Relaxed point defects in MgSiAsP (I212121)

Each is one defect in a periodic cell, named by the atoms that it adds and removes. Nearby atoms may have rearranged, and its site needn't be the most stable one. Unless it was free, the lattice is the bulk crystal's, which may come from another functional.

One interstitial Se atom (As12Mg12P12SeSi12, charge -2), loosely relaxed in r2SCAN:
49
Lattice="-2.8903 -8.7807 -5.218 2.8903 -8.7807 5.218 -11.5612 0 0" pbc="T T T"
Si -5.803 -10.163 -4.073
Si -11.497 -10.479 -4.01
Mg -2.87 -7.337 -3.824
As -7.107 -8.661 -2.796
As -4.624 -11.711 -2.674
As -12.64 -8.884 -2.705
As -10.17 -5.863 -2.724
As -4.579 -5.836 -2.702
As -10.225 -11.865 -2.596
Mg -8.576 -10.256 -1.365
Mg -2.925 -10.236 -1.354
Si -11.344 -7.407 -1.385
Mg -2.859 -4.388 -1.417
Si -5.842 -7.292 -1.326
Mg -8.58 -4.394 -1.259
Si -11.611 -13.152 -1.222
Si -5.826 -13.126 -1.153
Mg -8.92 -16.194 -0.635
P -1.291 -6.228 -0.336
P -4.249 -2.443 -0.262
P -4.342 -8.508 -0.141
P -4.235 -14.215 -0.015
P -1.433 -11.849 -0.038
P -10.018 -8.636 -0.049
P -10.148 -2.778 -0.03
P -7.276 -0.408 0.014
P -1.349 -0.185 0.025
P -7.198 -11.836 0.068
P -7.258 -6.149 0.051
P -10.253 -14.247 0.217
Se -3.846 -5.043 0.736
Mg -5.861 -15.989 0.802
Si -2.929 -7.138 1.029
Mg -0.138 -4.481 1.126
Si -2.833 -13.066 1.223
Mg 0.003 -10.193 1.245
Si -8.699 -7.355 1.249
Si -8.612 -13.094 1.29
Mg -5.732 -10.118 1.264
Mg -5.935 -5.239 2.015
As -1.676 -8.62 2.445
As -9.859 -11.621 2.609
As -4.095 -11.634 2.579
As -9.961 -5.845 2.586
As -7.366 -8.672 2.698
As -4.001 -6.324 3.555
Si -2.862 -10.091 3.853
Si -8.617 -10.2 3.985
Mg -0.015 -7.299 4.009

One interstitial Se atom (As12Mg12P12SeSi12), loosely relaxed in r2SCAN:
49
Lattice="-2.8903 -8.7807 -5.218 2.8903 -8.7807 5.218 -11.5612 0 0" pbc="T T T"
Mg -8.717 -7.305 -4.129
Si -11.631 -10.189 -4.025
Mg -2.992 -7.332 -4.002
Si -5.826 -10.23 -3.949
As -12.837 -8.702 -2.676
As -10.283 -5.827 -2.715
As -10.426 -11.591 -2.607
As -4.507 -11.62 -2.6
As -7.074 -8.722 -2.634
As -4.555 -5.816 -2.585
Si -11.485 -7.31 -1.372
Se -8.952 -14.624 -1.348
Si -5.737 -13.16 -1.313
Si -11.777 -12.974 -1.258
Si -5.831 -7.264 -1.251
Mg -8.678 -10.203 -1.245
Mg -2.95 -10.09 -1.246
Mg -8.731 -4.39 -1.205
Mg -2.969 -4.455 -1.048
P -7.3 -12.029 -0.112
P -1.345 -6.174 -0.095
P -7.219 -0.303 -0.091
P -4.328 -14.354 -0.033
P -1.628 -11.825 0.016
P -10.116 -8.493 -0.026
P -7.265 -6.09 0.022
P -10.177 -2.649 -0.009
P -1.501 -0.255 -0.007
P -4.401 -8.463 0.096
P -4.412 -2.726 0.132
P -10.484 -14.094 0.211
Mg -5.831 -10.409 1.067
Mg 0.043 -10.277 1.199
Si -2.682 -7.414 1.166
Mg -0.038 -4.394 1.235
Si -8.741 -13.093 1.31
Si -2.949 -13.143 1.281
Si -8.682 -7.314 1.261
Mg -5.922 -4.472 1.479
As -3.804 -5.763 2.269
As -7.533 -8.974 2.437
As -4.204 -11.711 2.635
As -1.576 -8.871 2.638
As -9.937 -5.835 2.625
As -10.017 -11.748 2.728
Mg -5.23 -7.996 3.046
Si -2.87 -10.333 3.99
Si -8.743 -10.25 3.966
Mg -0.009 -7.302 3.976

One interstitial Se atom (As12Mg12P12SeSi12, charge +2), loosely relaxed in r2SCAN:
49
Lattice="-2.8903 -8.7807 -5.218 2.8903 -8.7807 5.218 -11.5612 0 0" pbc="T T T"
Mg -2.813 -7.248 -4.214
Si -11.598 -10.193 -3.982
Mg -8.584 -7.307 -3.958
Si -5.593 -10.125 -3.89
As -12.842 -8.687 -2.706
As -4.493 -5.937 -2.735
As -4.393 -11.686 -2.647
As -10.39 -11.582 -2.557
As -6.984 -8.8 -2.58
As -10.233 -5.859 -2.613
Mg -2.811 -10.185 -1.251
Si -11.516 -7.344 -1.325
Si -5.72 -7.337 -1.266
Mg -2.806 -4.561 -1.344
Si -11.657 -13.051 -1.238
Si -5.658 -13.045 -1.238
Mg -8.637 -10.247 -1.203
Mg -8.636 -4.419 -1.127
P -10.016 -14.28 -0.212
P -3.945 -2.429 -0.214
P -1.364 -0.245 -0.086
P -4.312 -14.351 -0.012
P -7.153 -11.933 -0.026
P -10.177 -8.605 -0.017
P -4.296 -8.529 0.013
P -7.283 -6.262 0.013
P -1.354 -6.161 -0.034
P -10.086 -2.651 -0.023
P -1.498 -11.941 0.067
P -7.148 -0.255 0.058
Se -4.748 -4.464 0.64
Si -8.556 -13.185 1.201
Si -8.734 -7.447 1.222
Si -2.762 -7.399 1.168
Mg 0.056 -4.407 1.156
Si -2.898 -13.18 1.294
Mg -5.697 -10.274 1.259
Mg 0.018 -10.299 1.276
Mg -6.72 -5.171 2.211
As -3.936 -5.835 2.55
As -9.868 -11.794 2.553
As -7.415 -8.837 2.564
As -9.881 -5.839 2.573
As -4.117 -11.753 2.701
As -1.583 -8.772 2.656
Si -8.646 -10.307 3.91
Si -2.885 -10.228 3.97
Mg -5.77 -7.48 4.024
Mg 0.056 -7.267 4

One interstitial Se atom (As12Mg12P12SeSi12, charge -1, atomic moments summing to 0.4 μB), relaxed in r2SCAN:
49
Lattice="-2.8903 -8.7807 -5.218 2.8903 -8.7807 5.218 -11.5612 0 0" pbc="T T T"
Mg -2.883 -7.306 -4.082
Si -5.722 -10.331 -3.91
Si -11.606 -10.158 -3.919
Mg -8.625 -7.296 -3.79
As -10.333 -11.648 -2.68
As -6.982 -8.91 -2.611
As -12.878 -8.706 -2.606
As -10.411 -5.865 -2.619
As -4.464 -5.916 -2.571
As -4.421 -11.693 -2.518
Mg -8.883 -4.242 -1.402
Si -11.572 -13.154 -1.317
Si -5.781 -7.395 -1.304
Mg -8.676 -10.29 -1.182
Si -11.574 -7.358 -1.2
Si -5.645 -13.13 -1.103
Mg -2.869 -10.17 -1.146
Mg -2.894 -4.481 -1.134
P -7.706 -6.388 -0.689
P -10.135 -14.332 -0.033
P -1.446 -11.97 0.012
P -4.285 -2.647 -0.022
P -1.468 -0.305 0.03
P -7.189 -11.963 0.108
P -10.181 -8.603 0.068
P -4.341 -8.492 0.105
P -1.418 -6.142 0.068
P -10.149 -2.631 0.052
P -7.216 -0.19 0.064
P -4.28 -14.352 0.189
Mg -6.307 -4.042 0.475
Si -8.631 -7.312 1.239
Si -8.738 -13.169 1.266
Mg -0.036 -10.289 1.288
Mg 0.021 -4.415 1.278
Si -2.801 -13.173 1.366
Mg -5.779 -10.22 1.365
Si -2.875 -7.261 1.368
Se -6.394 -6.151 1.674
As -1.595 -8.745 2.649
As -9.939 -5.897 2.626
As -10.008 -11.784 2.664
As -7.51 -8.852 2.719
As -3.974 -5.719 2.738
As -4.034 -11.688 2.765
Si -8.756 -10.315 3.983
Si -2.825 -10.126 4.046
Mg -5.754 -7.261 3.966
Mg -0.004 -7.295 4.087

One interstitial Se atom (As12Mg12P12SeSi12, charge +1, atomic moments summing to 0.5 μB), loosely relaxed in r2SCAN:
49
Lattice="-2.8903 -8.7807 -5.218 2.8903 -8.7807 5.218 -11.5612 0 0" pbc="T T T"
Mg -2.805 -7.23 -4.127
Si -11.595 -10.235 -3.972
Si -5.623 -10.099 -3.956
Mg -8.608 -7.291 -3.995
As -4.48 -11.706 -2.669
As -12.827 -8.725 -2.68
As -4.497 -5.9 -2.701
As -10.386 -11.623 -2.553
As -6.99 -8.766 -2.603
As -10.248 -5.869 -2.601
Si -11.647 -13.105 -1.262
Mg -2.857 -10.227 -1.279
Si -11.517 -7.366 -1.293
Si -5.733 -7.31 -1.258
Mg -2.817 -4.537 -1.293
Si -5.698 -13.133 -1.247
Mg -8.621 -10.261 -1.244
Mg -8.625 -4.415 -1.142
P -4.002 -2.331 -0.315
P -10.028 -14.291 -0.179
P -1.321 -0.194 -0.063
P -4.289 -14.344 0.001
P -7.167 -11.964 -0.034
P -1.485 -11.954 0.028
P -10.14 -8.616 -0.021
P -4.294 -8.519 -0.017
P -7.267 -6.223 0.034
P -1.368 -6.167 -0.029
P -10.098 -2.663 -0.026
P -7.174 -0.281 0.083
Se -4.521 -4.302 0.67
Si -8.574 -13.184 1.221
Mg -5.716 -10.261 1.204
Mg 0.024 -10.319 1.248
Si -8.717 -7.424 1.22
Si -2.802 -7.372 1.197
Mg 0.026 -4.402 1.166
Si -2.883 -13.16 1.291
Mg -6.464 -5.097 2.131
As -9.88 -11.786 2.579
As -7.407 -8.835 2.559
As -1.588 -8.794 2.595
As -9.908 -5.858 2.562
As -4.142 -11.729 2.658
As -3.97 -6.056 2.783
Si -8.648 -10.285 3.913
Si -2.929 -10.182 3.919
Mg 0.034 -7.294 3.984
Mg -5.812 -7.506 4.097
